Relaxed point defects in Se3BW (P-3m1)

Each is one defect in a periodic cell, named by the atoms that it adds and removes. Nearby atoms may have rearranged, and its site needn't be the most stable one. Unless it was free, the lattice is the bulk crystal's, which may come from another functional.

B in place of one W atom (B37Se108W35, charge +1), loosely relaxed in r2SCAN+rVV10:
180
Lattice="9.8507 0 0 4.9254 8.531 0 0 0 40.5122" pbc="T T T"
Se 1.646 0.943 1.796
Se 4.931 0.944 1.797
Se 8.214 0.944 1.797
Se 3.289 3.787 1.797
Se 6.571 3.786 1.797
Se 9.856 3.787 1.796
Se 4.931 6.631 1.796
Se 8.213 6.631 1.796
Se 11.497 6.631 1.796
B 1.648 2.84 2.706
B 4.931 2.84 2.707
B 8.215 2.841 2.707
B 3.29 5.684 2.706
B 6.573 5.684 2.706
B 9.857 5.684 2.705
B 4.931 8.528 2.706
B 8.215 8.528 2.706
B 11.499 8.527 2.706
B 0.016 0.005 4.387
B 3.299 0.005 4.387
B 6.583 0.005 4.387
B 1.658 2.849 4.387
B 4.941 2.848 4.387
B 8.226 2.849 4.388
B 3.299 5.693 4.387
B 6.583 5.693 4.387
B 9.866 5.693 4.386
Se 3.3 1.902 5.296
Se 6.585 1.902 5.296
Se 9.869 1.901 5.297
Se 4.942 4.745 5.296
Se 8.227 4.747 5.296
Se 11.508 4.747 5.296
Se 6.584 7.59 5.296
Se 9.868 7.589 5.296
Se 13.152 7.589 5.297
Se 1.66 0.927 8.683
Se 4.942 0.927 8.681
Se 8.23 0.929 8.682
Se 3.304 3.769 8.681
Se 6.589 3.771 8.682
Se 9.875 3.772 8.681
Se 4.941 6.613 8.681
Se 8.23 6.613 8.682
Se 11.513 6.615 8.68
W 3.297 1.87 10.349
W 6.58 1.869 10.346
W 9.865 1.871 10.349
W 4.938 4.711 10.346
W 8.227 4.711 10.346
W 11.509 4.714 10.347
W 6.581 7.556 10.347
W 9.868 7.558 10.346
W 13.146 7.559 10.346
Se 1.661 0.924 12.016
Se 4.944 0.927 12.016
Se 8.227 0.928 12.015
Se 3.301 3.768 12.018
Se 6.586 3.771 12.01
Se 9.875 3.769 12.017
Se 4.939 6.611 12.006
Se 8.234 6.612 12.007
Se 11.512 6.613 12.017
Se 6.582 7.424 15.073
Se 6.554 1.919 15.29
Se 8.235 4.646 15.261
Se 4.886 4.659 15.27
Se 9.887 7.578 15.322
Se 13.099 7.595 15.325
Se 3.244 1.793 15.47
Se 9.885 1.807 15.455
Se 11.482 4.649 15.452
B 1.635 0.655 16.107
W 4.885 6.579 16.875
W 8.258 6.561 16.879
W 5.044 0.953 17.041
W 8.091 0.975 17.041
W 6.558 3.82 16.989
W 11.505 6.639 17.029
W 3.378 3.816 17.096
W 9.754 3.819 17.096
Se 6.563 8.227 17.951
Se 9.801 7.565 18.64
Se 13.195 7.585 18.643
Se 3.386 1.957 18.708
Se 6.563 1.955 18.746
Se 9.728 1.976 18.717
Se 11.48 4.719 18.709
Se 4.996 4.857 18.688
Se 8.115 4.85 18.7
Se 1.631 0.96 21.894
Se 4.915 0.959 21.898
Se 8.199 0.956 21.902
Se 3.28 3.804 21.898
Se 6.557 3.805 21.903
Se 9.839 3.803 21.9
Se 11.483 6.646 21.9
Se 4.921 6.654 21.899
Se 8.191 6.655 21.898
W 3.267 1.904 23.561
W 6.551 1.903 23.565
W 9.834 1.903 23.562
W 11.478 4.745 23.563
W 4.91 4.75 23.565
W 8.193 4.751 23.563
W 6.551 7.595 23.569
W 9.833 7.59 23.562
W 13.12 7.59 23.565
Se 1.63 0.965 25.23
Se 4.913 0.96 25.228
Se 8.198 0.96 25.231
Se 3.274 3.803 25.231
Se 6.557 3.805 25.23
Se 9.839 3.804 25.228
Se 4.914 6.649 25.232
Se 8.198 6.65 25.23
Se 11.481 6.647 25.228
Se 3.272 1.9 28.504
Se 6.558 1.898 28.501
Se 9.839 1.898 28.506
Se 4.914 4.745 28.504
Se 8.2 4.743 28.506
Se 11.482 4.743 28.505
Se 6.556 7.588 28.508
Se 9.84 7.587 28.506
Se 13.124 7.589 28.507
W 1.637 0.957 30.174
W 4.921 0.957 30.171
W 8.204 0.957 30.174
W 3.279 3.8 30.173
W 6.561 3.799 30.17
W 9.846 3.8 30.173
W 4.92 6.644 30.174
W 8.204 6.643 30.173
W 11.488 6.644 30.173
Se 3.275 1.9 31.837
Se 6.557 1.9 31.836
Se 9.841 1.901 31.838
Se 4.916 4.743 31.836
Se 8.196 4.741 31.836
Se 11.481 4.744 31.838
Se 6.557 7.587 31.838
Se 9.84 7.588 31.837
Se 13.122 7.586 31.839
Se 1.631 0.943 35.212
Se 4.915 0.943 35.213
Se 8.198 0.942 35.213
Se 3.274 3.785 35.213
Se 6.556 3.786 35.213
Se 9.84 3.786 35.213
Se 4.914 6.63 35.212
Se 8.198 6.629 35.213
Se 11.481 6.629 35.213
B 4.916 2.839 36.122
B 8.199 2.839 36.121
B 11.483 2.839 36.121
B 6.557 5.683 36.121
B 9.841 5.682 36.121
B 13.125 5.682 36.121
B 8.199 8.527 36.121
B 11.483 8.526 36.121
B 14.766 8.527 36.121
B 3.284 0.004 37.802
B 6.568 0.004 37.803
B 9.851 0.004 37.802
B 4.926 2.848 37.803
B 8.21 2.848 37.803
B 11.493 2.848 37.803
B 6.567 5.692 37.803
B 9.851 5.692 37.803
B 13.135 5.692 37.803
Se 3.286 1.901 38.711
Se 6.569 1.901 38.712
Se 9.853 1.9 38.711
Se 4.927 4.744 38.712
Se 8.211 4.745 38.711
Se 11.494 4.745 38.711
Se 6.568 7.589 38.711
Se 9.852 7.588 38.711
Se 13.137 7.588 38.711

B in place of one W atom (B37Se108W35, charge -1, atomic moments summing to 1.7 μB), loosely relaxed in r2SCAN+rVV10:
180
Lattice="9.8507 0 0 4.9254 8.531 0 0 0 40.5122" pbc="T T T"
Se 1.634 0.955 1.831
Se 4.918 0.953 1.835
Se 8.2 0.954 1.831
Se 3.277 3.795 1.834
Se 6.558 3.795 1.833
Se 9.842 3.797 1.834
Se 4.916 6.643 1.822
Se 8.2 6.641 1.831
Se 11.483 6.641 1.832
B 3.276 0.007 2.747
B 6.561 0.007 2.748
B 9.844 0.006 2.742
B 8.202 2.85 2.748
B 11.487 2.85 2.749
B 6.556 5.696 2.74
B 9.843 5.694 2.746
B 13.129 5.695 2.742
B 4.919 2.849 2.752
B 3.285 0.015 4.427
B 6.571 0.015 4.428
B 9.852 0.015 4.421
B 4.928 2.857 4.432
B 8.211 2.858 4.428
B 11.495 2.858 4.428
B 6.565 5.705 4.418
B 9.852 5.703 4.425
B 13.139 5.705 4.42
Se 3.286 1.91 5.344
Se 6.573 1.911 5.344
Se 9.854 1.909 5.339
Se 4.929 4.759 5.338
Se 8.205 4.76 5.332
Se 11.501 4.759 5.332
Se 6.568 7.601 5.336
Se 9.854 7.598 5.338
Se 13.141 7.601 5.339
Se 9.84 3.941 8.483
Se 4.937 0.933 8.708
Se 3.313 3.77 8.739
Se 6.533 3.776 8.743
Se 8.181 6.734 8.683
Se 11.529 6.72 8.681
Se 4.938 6.691 8.83
Se 1.583 1.044 8.888
Se 8.273 1.051 8.912
B 9.858 2.209 9.558
W 8.183 4.811 10.284
W 11.518 4.799 10.285
W 4.916 4.739 10.427
W 9.858 7.573 10.399
W 3.384 1.867 10.455
W 6.458 1.879 10.462
W 13.071 7.539 10.488
W 6.631 7.556 10.494
Se 9.855 3.2 11.395
Se 3.222 3.792 12.048
Se 6.619 3.812 12.049
Se 1.752 0.874 12.142
Se 8.104 0.88 12.14
Se 8.289 6.534 12.091
Se 11.433 6.533 12.091
Se 4.935 6.635 12.115
Se 4.926 0.891 12.152
Se 3.283 1.889 15.28
Se 6.569 1.889 15.279
Se 9.851 1.887 15.275
Se 4.926 4.728 15.28
Se 8.216 4.723 15.281
Se 11.485 4.725 15.28
Se 6.57 7.572 15.279
Se 9.851 7.575 15.286
Se 13.133 7.573 15.278
W 1.648 0.942 16.944
W 4.931 0.947 16.948
W 8.215 0.942 16.944
W 3.287 3.787 16.948
W 6.574 3.787 16.948
W 4.931 6.63 16.947
W 8.214 6.628 16.948
W 11.499 6.628 16.948
W 9.856 3.783 16.954
Se 3.283 1.887 18.611
Se 6.569 1.886 18.612
Se 9.852 1.881 18.612
Se 4.926 4.73 18.611
Se 8.21 4.731 18.615
Se 11.492 4.731 18.615
Se 6.567 7.574 18.611
Se 9.851 7.576 18.611
Se 13.136 7.573 18.611
Se 1.644 0.946 21.861
Se 4.928 0.948 21.861
Se 8.212 0.947 21.861
Se 3.286 3.791 21.861
Se 6.569 3.791 21.861
Se 9.853 3.79 21.86
Se 4.929 6.636 21.861
Se 8.212 6.634 21.861
Se 11.495 6.634 21.861
W 3.281 1.891 23.529
W 6.565 1.891 23.529
W 9.848 1.891 23.53
W 4.923 4.735 23.529
W 8.206 4.734 23.529
W 11.49 4.734 23.529
W 6.566 7.578 23.53
W 9.849 7.579 23.529
W 13.132 7.579 23.529
Se 1.645 0.947 25.194
Se 4.928 0.949 25.196
Se 8.212 0.948 25.195
Se 3.287 3.79 25.196
Se 6.568 3.791 25.195
Se 9.854 3.792 25.194
Se 4.929 6.635 25.195
Se 8.214 6.634 25.195
Se 11.496 6.635 25.194
Se 3.283 1.892 28.464
Se 6.565 1.892 28.463
Se 9.85 1.893 28.462
Se 4.925 4.735 28.465
Se 8.208 4.736 28.463
Se 11.493 4.736 28.463
Se 6.567 7.579 28.462
Se 9.85 7.578 28.464
Se 13.133 7.58 28.462
W 1.645 0.947 30.132
W 4.929 0.947 30.133
W 8.213 0.948 30.131
W 3.287 3.792 30.133
W 6.572 3.791 30.133
W 9.856 3.792 30.132
W 4.93 6.635 30.132
W 8.213 6.634 30.132
W 11.497 6.635 30.132
Se 3.282 1.891 31.8
Se 6.567 1.891 31.799
Se 9.85 1.89 31.799
Se 4.925 4.737 31.8
Se 8.209 4.735 31.8
Se 11.491 4.736 31.801
Se 6.566 7.579 31.8
Se 9.85 7.578 31.799
Se 13.134 7.579 31.799
Se 1.635 0.943 35.206
Se 4.919 0.944 35.206
Se 8.202 0.942 35.206
Se 3.278 3.787 35.206
Se 6.56 3.787 35.207
Se 9.844 3.786 35.206
Se 4.918 6.631 35.207
Se 8.202 6.629 35.206
Se 11.485 6.63 35.206
B 4.921 2.84 36.121
B 8.204 2.839 36.12
B 11.488 2.84 36.12
B 6.561 5.684 36.12
B 9.845 5.683 36.12
B 13.129 5.683 36.121
B 8.204 8.527 36.12
B 11.487 8.527 36.12
B 14.771 8.527 36.121
B 0.003 0.004 37.8
B 3.287 0.004 37.799
B 6.57 0.004 37.8
B 1.646 2.848 37.8
B 4.929 2.848 37.8
B 8.212 2.847 37.8
B 3.287 5.692 37.8
B 6.57 5.692 37.8
B 9.854 5.691 37.8
Se 3.289 1.901 38.713
Se 6.572 1.901 38.714
Se 9.856 1.901 38.713
Se 4.93 4.745 38.714
Se 8.214 4.745 38.713
Se 11.497 4.745 38.714
Se 6.572 7.589 38.714
Se 9.856 7.588 38.713
Se 13.139 7.589 38.713

Se in place of one W atom (B36Se109W35, charge -2), loosely relaxed in r2SCAN+rVV10:
180
Lattice="9.8507 0 0 4.9254 8.531 0 0 0 40.5122" pbc="T T T"
Se 1.636 0.944 1.819
Se 4.92 0.944 1.821
Se 8.203 0.944 1.821
Se 3.277 3.787 1.818
Se 6.562 3.787 1.816
Se 9.845 3.788 1.818
Se 4.918 6.633 1.814
Se 8.204 6.631 1.819
Se 11.485 6.631 1.821
B 4.921 2.841 2.733
B 8.205 2.842 2.737
B 11.488 2.841 2.737
B 6.561 5.684 2.731
B 9.845 5.682 2.738
B 13.13 5.685 2.733
B 8.204 8.528 2.736
B 11.488 8.528 2.738
B 14.772 8.527 2.735
B 0.005 0.006 4.413
B 3.288 0.004 4.415
B 6.571 0.004 4.417
B 4.931 2.85 4.412
B 8.216 2.852 4.416
B 11.495 2.851 4.416
B 3.286 5.692 4.411
B 6.572 5.69 4.409
B 9.854 5.689 4.417
Se 3.291 1.904 5.323
Se 6.574 1.904 5.326
Se 9.857 1.901 5.331
Se 4.931 4.747 5.324
Se 8.213 4.747 5.332
Se 11.499 4.747 5.332
Se 6.573 7.587 5.325
Se 9.856 7.587 5.327
Se 13.142 7.588 5.327
Se 1.809 0.917 8.621
Se 4.95 0.927 8.623
Se 8.08 0.927 8.645
Se 3.255 3.799 8.71
Se 6.556 3.82 8.701
Se 9.834 3.835 8.703
Se 8.224 6.624 8.703
Se 11.474 6.637 8.656
Se 4.925 6.657 8.699
Se 9.883 1.181 10.372
W 3.415 1.873 10.36
W 6.444 1.917 10.362
W 8.205 4.749 10.361
W 4.9 4.751 10.358
W 11.456 4.793 10.358
W 13.05 7.543 10.361
W 6.627 7.586 10.362
W 9.87 7.598 10.362
Se 3.256 3.8 12.004
Se 6.556 3.821 12.02
Se 9.838 3.836 12.022
Se 8.223 6.625 12.022
Se 4.924 6.655 12.023
Se 1.813 0.92 12.106
Se 4.95 0.926 12.103
Se 8.076 0.926 12.085
Se 11.477 6.634 12.064
Se 3.283 1.896 15.285
Se 6.568 1.897 15.285
Se 9.85 1.895 15.279
Se 4.924 4.742 15.279
Se 8.207 4.737 15.277
Se 11.491 4.738 15.276
Se 6.563 7.579 15.283
Se 9.85 7.58 15.283
Se 13.134 7.582 15.283
W 1.646 0.95 16.949
W 4.93 0.951 16.949
W 9.854 3.796 16.944
W 8.212 6.636 16.949
W 11.498 6.637 16.948
W 8.215 0.951 16.95
W 3.288 3.798 16.95
W 6.57 3.797 16.951
W 4.929 6.638 16.952
Se 3.283 1.895 18.615
Se 6.567 1.895 18.616
Se 9.851 1.895 18.614
Se 4.924 4.739 18.618
Se 8.209 4.738 18.616
Se 11.489 4.738 18.614
Se 6.566 7.581 18.616
Se 9.85 7.58 18.614
Se 13.132 7.582 18.617
Se 1.641 0.949 21.881
Se 4.927 0.949 21.884
Se 8.208 0.948 21.885
Se 3.283 3.792 21.888
Se 6.566 3.791 21.883
Se 9.851 3.791 21.885
Se 4.927 6.635 21.884
Se 8.208 6.634 21.886
Se 11.492 6.636 21.884
W 3.277 1.888 23.553
W 6.561 1.895 23.553
W 9.847 1.891 23.552
W 4.922 4.736 23.553
W 8.203 4.733 23.552
W 11.486 4.74 23.553
W 6.561 7.584 23.552
W 9.847 7.581 23.552
W 13.129 7.577 23.552
Se 1.64 0.948 25.222
Se 4.926 0.948 25.221
Se 8.209 0.947 25.221
Se 3.284 3.79 25.219
Se 6.566 3.792 25.221
Se 9.852 3.79 25.219
Se 4.927 6.635 25.221
Se 8.207 6.635 25.218
Se 11.493 6.637 25.22
Se 3.284 1.899 28.474
Se 6.567 1.898 28.471
Se 9.855 1.897 28.472
Se 4.929 4.74 28.472
Se 8.21 4.744 28.475
Se 11.491 4.741 28.47
Se 6.566 7.582 28.469
Se 9.853 7.584 28.471
Se 13.133 7.588 28.475
W 1.647 0.943 30.144
W 4.934 0.95 30.144
W 8.214 0.959 30.145
W 3.288 3.802 30.144
W 6.572 3.79 30.144
W 9.859 3.795 30.145
W 4.933 6.638 30.144
W 8.212 6.646 30.145
W 11.496 6.633 30.144
Se 3.283 1.898 31.809
Se 6.566 1.897 31.815
Se 9.855 1.897 31.813
Se 4.928 4.74 31.813
Se 8.208 4.743 31.811
Se 11.492 4.739 31.814
Se 6.564 7.582 31.817
Se 9.854 7.585 31.814
Se 13.133 7.586 31.811
Se 1.635 0.941 35.197
Se 4.919 0.942 35.197
Se 8.202 0.941 35.197
Se 3.277 3.786 35.197
Se 6.56 3.785 35.197
Se 9.844 3.785 35.197
Se 4.918 6.629 35.198
Se 8.202 6.628 35.197
Se 11.485 6.629 35.197
B 4.92 2.839 36.111
B 8.203 2.838 36.11
B 11.488 2.839 36.111
B 6.562 5.682 36.111
B 9.845 5.681 36.111
B 13.129 5.682 36.112
B 8.204 8.526 36.111
B 11.487 8.526 36.111
B 14.771 8.526 36.111
B 0.004 0.003 37.79
B 3.288 0.003 37.789
B 6.571 0.002 37.79
B 1.645 2.846 37.79
B 4.93 2.847 37.789
B 8.213 2.846 37.789
B 3.287 5.69 37.79
B 6.57 5.69 37.789
B 9.854 5.689 37.789
Se 3.289 1.9 38.703
Se 6.572 1.899 38.703
Se 9.856 1.9 38.704
Se 4.93 4.744 38.703
Se 8.214 4.743 38.703
Se 11.497 4.743 38.704
Se 6.572 7.588 38.704
Se 9.856 7.586 38.703
Se 13.14 7.587 38.704

Se in place of one W atom (B36Se109W35, charge -1, atomic moments summing to 0.8 μB), loosely relaxed in r2SCAN+rVV10:
180
Lattice="9.8507 0 0 4.9254 8.531 0 0 0 40.5122" pbc="T T T"
Se 1.636 0.944 1.824
Se 4.92 0.944 1.823
Se 8.202 0.944 1.824
Se 3.277 3.787 1.822
Se 6.561 3.787 1.82
Se 9.844 3.788 1.824
Se 4.918 6.632 1.819
Se 8.203 6.631 1.823
Se 11.485 6.631 1.824
B 4.921 2.841 2.736
B 8.204 2.842 2.74
B 11.488 2.841 2.739
B 6.561 5.684 2.734
B 9.845 5.683 2.74
B 13.129 5.685 2.736
B 8.205 8.528 2.738
B 11.488 8.528 2.739
B 14.771 8.527 2.737
B 0.004 0.006 4.416
B 3.288 0.004 4.417
B 6.571 0.005 4.419
B 4.93 2.85 4.415
B 8.215 2.851 4.419
B 11.495 2.85 4.419
B 3.286 5.691 4.414
B 6.572 5.69 4.412
B 9.854 5.69 4.42
Se 3.291 1.903 5.325
Se 6.573 1.904 5.328
Se 9.857 1.901 5.332
Se 4.931 4.747 5.326
Se 8.213 4.747 5.333
Se 11.498 4.746 5.333
Se 6.572 7.587 5.325
Se 9.856 7.587 5.329
Se 13.141 7.588 5.328
Se 1.801 0.918 8.622
Se 4.941 0.932 8.65
Se 8.079 0.924 8.644
Se 3.264 3.804 8.711
Se 6.567 3.818 8.71
Se 9.837 3.837 8.72
Se 8.222 6.631 8.704
Se 11.476 6.635 8.665
Se 4.925 6.655 8.704
Se 9.879 1.173 10.372
W 3.386 1.891 10.366
W 6.459 1.911 10.368
W 4.909 4.752 10.365
W 8.229 4.759 10.368
W 11.466 4.786 10.366
W 13.052 7.545 10.366
W 6.623 7.588 10.366
W 9.865 7.587 10.367
Se 3.266 3.805 12.016
Se 6.567 3.819 12.024
Se 9.84 3.839 12.026
Se 8.219 6.633 12.03
Se 4.926 6.655 12.028
Se 1.803 0.921 12.113
Se 4.94 0.931 12.087
Se 8.076 0.925 12.096
Se 11.478 6.634 12.067
Se 3.283 1.896 15.282
Se 6.567 1.897 15.282
Se 9.85 1.896 15.276
Se 4.924 4.741 15.278
Se 8.207 4.737 15.274
Se 11.491 4.738 15.275
Se 6.565 7.58 15.282
Se 9.85 7.581 15.281
Se 13.134 7.582 15.281
W 1.645 0.951 16.948
W 4.93 0.951 16.949
W 8.214 0.952 16.949
W 3.287 3.797 16.949
W 6.571 3.797 16.949
W 9.854 3.796 16.945
W 8.212 6.636 16.948
W 11.497 6.637 16.948
W 4.929 6.638 16.951
Se 3.283 1.895 18.614
Se 6.566 1.895 18.615
Se 9.851 1.895 18.614
Se 4.923 4.738 18.616
Se 8.209 4.738 18.615
Se 11.489 4.739 18.615
Se 6.567 7.582 18.615
Se 9.85 7.58 18.615
Se 13.133 7.582 18.615
Se 1.642 0.948 21.878
Se 8.209 0.948 21.878
Se 4.925 0.95 21.878
Se 3.285 3.791 21.879
Se 6.566 3.792 21.879
Se 9.851 3.792 21.88
Se 4.925 6.636 21.878
Se 8.21 6.635 21.881
Se 11.493 6.635 21.88
W 3.279 1.891 23.548
W 6.562 1.891 23.548
W 9.846 1.891 23.548
W 4.921 4.736 23.548
W 8.204 4.734 23.548
W 11.488 4.735 23.548
W 6.562 7.579 23.548
W 9.847 7.58 23.547
W 13.13 7.58 23.548
Se 1.642 0.948 25.215
Se 4.926 0.949 25.215
Se 8.21 0.948 25.214
Se 3.285 3.792 25.214
Se 6.568 3.792 25.214
Se 9.852 3.792 25.214
Se 4.926 6.635 25.214
Se 8.21 6.635 25.213
Se 11.494 6.636 25.213
Se 3.285 1.897 28.471
Se 6.567 1.896 28.471
Se 9.851 1.897 28.47
Se 4.925 4.739 28.471
Se 8.21 4.74 28.471
Se 11.49 4.741 28.472
Se 6.568 7.584 28.471
Se 9.85 7.582 28.471
Se 13.133 7.583 28.472
W 1.646 0.953 30.139
W 4.931 0.951 30.139
W 8.214 0.952 30.139
W 3.287 3.796 30.14
W 6.572 3.796 30.139
W 9.855 3.796 30.14
W 4.931 6.64 30.139
W 8.213 6.639 30.14
W 11.497 6.64 30.141
Se 3.284 1.895 31.806
Se 6.568 1.896 31.806
Se 9.851 1.896 31.807
Se 4.925 4.74 31.806
Se 8.208 4.74 31.808
Se 11.492 4.739 31.809
Se 6.567 7.584 31.807
Se 9.85 7.583 31.808
Se 13.134 7.583 31.807
Se 1.635 0.941 35.198
Se 4.919 0.942 35.198
Se 8.202 0.94 35.199
Se 3.278 3.786 35.198
Se 6.56 3.785 35.198
Se 9.844 3.785 35.198
Se 4.918 6.629 35.198
Se 8.202 6.628 35.198
Se 11.485 6.628 35.198
B 4.92 2.839 36.112
B 8.203 2.838 36.111
B 11.488 2.838 36.111
B 6.562 5.682 36.112
B 9.845 5.681 36.111
B 13.129 5.682 36.112
B 8.204 8.526 36.111
B 11.487 8.525 36.112
B 14.771 8.526 36.112
B 0.004 0.002 37.792
B 3.287 0.002 37.791
B 6.571 0.002 37.791
B 1.645 2.846 37.791
B 4.929 2.846 37.791
B 8.213 2.846 37.791
B 3.287 5.69 37.791
B 6.57 5.69 37.791
B 9.854 5.689 37.79
Se 3.289 1.9 38.703
Se 6.572 1.899 38.704
Se 9.856 1.899 38.705
Se 4.93 4.743 38.704
Se 8.214 4.743 38.704
Se 11.497 4.743 38.704
Se 6.573 7.587 38.705
Se 9.856 7.585 38.704
Se 13.14 7.587 38.705

Se in place of one B atom (B35Se109W36, charge +1), loosely relaxed in r2SCAN+rVV10:
180
Lattice="9.8507 0 0 4.9254 8.531 0 0 0 40.5122" pbc="T T T"
Se 7.777 1.171 1.49
Se 1.982 1.127 1.582
Se 4.903 0.969 1.841
Se 9.854 3.784 1.777
Se 4.924 6.57 1.825
Se 8.196 6.675 1.828
Se 11.499 6.672 1.819
Se 3.293 3.875 1.85
Se 6.549 3.886 1.858
B 3.266 0.054 2.734
B 6.563 0.069 2.702
B 8.179 2.849 2.675
B 1.678 2.865 2.694
B 4.921 2.884 2.748
B 9.856 5.693 2.703
B 6.584 5.738 2.796
B 13.125 5.735 2.784
Se 9.812 0.136 2.917
B 3.281 0.04 4.423
B 6.592 0.048 4.395
B 1.667 2.834 4.385
B 8.207 2.822 4.369
B 4.934 2.876 4.426
B 9.864 5.699 4.38
B 6.578 5.715 4.476
B 13.147 5.713 4.468
B 4.95 8.452 4.882
Se 3.295 1.923 5.34
Se 6.581 1.922 5.332
Se 8.241 4.728 5.301
Se 11.493 4.737 5.307
Se 9.87 7.608 5.285
Se 9.862 1.944 5.407
Se 4.938 4.759 5.371
Se 6.673 7.55 5.524
Se 13.062 7.561 5.501
Se 1.646 0.956 8.718
Se 4.93 0.955 8.716
Se 8.214 0.956 8.718
Se 3.288 3.801 8.718
Se 6.575 3.801 8.716
Se 9.857 3.801 8.721
Se 4.93 6.643 8.72
Se 8.221 6.641 8.724
Se 11.492 6.639 8.724
W 3.284 1.899 10.382
W 6.566 1.899 10.382
W 9.85 1.898 10.385
W 4.926 4.74 10.383
W 8.209 4.741 10.387
W 11.493 4.74 10.388
W 6.568 7.585 10.384
W 9.851 7.587 10.389
W 13.133 7.585 10.384
Se 1.648 0.955 12.051
Se 4.93 0.959 12.053
Se 8.212 0.956 12.052
Se 3.291 3.797 12.054
Se 6.57 3.797 12.053
Se 9.856 3.797 12.056
Se 4.931 6.642 12.051
Se 8.214 6.643 12.055
Se 11.499 6.643 12.056
Se 3.282 1.896 15.3
Se 6.565 1.896 15.3
Se 9.849 1.895 15.298
Se 4.923 4.739 15.3
Se 8.207 4.74 15.298
Se 11.491 4.739 15.299
Se 6.565 7.583 15.298
Se 9.849 7.583 15.298
Se 13.133 7.583 15.299
W 1.645 0.952 16.965
W 4.929 0.952 16.966
W 8.213 0.953 16.965
W 3.286 3.797 16.966
W 6.571 3.797 16.965
W 9.854 3.796 16.964
W 4.929 6.64 16.965
W 8.212 6.641 16.964
W 11.496 6.64 16.965
Se 3.282 1.895 18.632
Se 6.565 1.896 18.633
Se 9.849 1.896 18.633
Se 4.924 4.739 18.633
Se 8.208 4.74 18.631
Se 11.489 4.74 18.633
Se 6.566 7.582 18.633
Se 9.849 7.582 18.632
Se 13.132 7.583 18.633
Se 1.645 0.95 21.886
Se 4.928 0.951 21.886
Se 8.212 0.951 21.886
Se 3.287 3.793 21.887
Se 6.569 3.793 21.886
Se 9.853 3.795 21.886
Se 4.929 6.637 21.886
Se 8.212 6.637 21.886
Se 11.497 6.638 21.885
W 3.282 1.893 23.554
W 6.565 1.893 23.554
W 9.849 1.893 23.553
W 4.924 4.737 23.554
W 8.206 4.736 23.553
W 11.491 4.737 23.553
W 6.565 7.581 23.553
W 9.849 7.58 23.553
W 13.133 7.581 23.553
Se 1.644 0.95 25.221
Se 4.929 0.95 25.221
Se 8.213 0.95 25.221
Se 3.287 3.794 25.221
Se 6.57 3.793 25.221
Se 9.854 3.794 25.22
Se 4.929 6.638 25.221
Se 8.213 6.638 25.22
Se 11.496 6.638 25.22
Se 3.281 1.894 28.466
Se 6.564 1.894 28.466
Se 9.849 1.894 28.465
Se 4.924 4.737 28.466
Se 8.208 4.738 28.464
Se 11.491 4.738 28.465
Se 6.566 7.58 28.465
Se 9.849 7.58 28.465
Se 13.133 7.581 28.465
W 1.645 0.951 30.133
W 4.928 0.95 30.133
W 8.212 0.951 30.132
W 3.287 3.795 30.133
W 6.571 3.795 30.133
W 9.854 3.795 30.133
W 4.929 6.639 30.133
W 8.213 6.638 30.133
W 11.496 6.638 30.133
Se 3.281 1.894 31.799
Se 6.565 1.894 31.798
Se 9.849 1.894 31.799
Se 4.924 4.738 31.799
Se 8.209 4.738 31.799
Se 11.49 4.738 31.799
Se 6.566 7.582 31.799
Se 9.849 7.58 31.799
Se 13.133 7.582 31.799
Se 1.63 0.945 35.178
Se 4.913 0.947 35.175
Se 8.197 0.945 35.177
Se 3.267 3.792 35.167
Se 6.558 3.793 35.172
Se 9.839 3.791 35.175
Se 4.913 6.633 35.178
Se 8.198 6.633 35.18
Se 11.478 6.632 35.177
B 3.275 0 36.089
B 8.2 2.844 36.085
B 11.482 2.843 36.085
B 4.913 2.85 36.073
B 6.557 5.687 36.089
B 9.841 5.686 36.092
B 13.123 5.686 36.086
B 11.482 8.529 36.086
B 14.766 8.53 36.088
B 3.288 0.009 37.769
B 6.564 0.008 37.765
B 9.851 0.008 37.767
B 4.923 2.86 37.751
B 8.209 2.853 37.764
B 11.492 2.853 37.765
B 6.57 5.696 37.769
B 9.851 5.695 37.772
B 13.132 5.696 37.766
Se 3.292 1.911 38.667
Se 6.558 1.913 38.658
Se 9.852 1.904 38.679
Se 8.211 4.747 38.683
Se 11.495 4.747 38.682
Se 4.927 4.752 38.676
Se 6.57 7.595 38.68
Se 9.854 7.592 38.685
Se 13.136 7.594 38.677
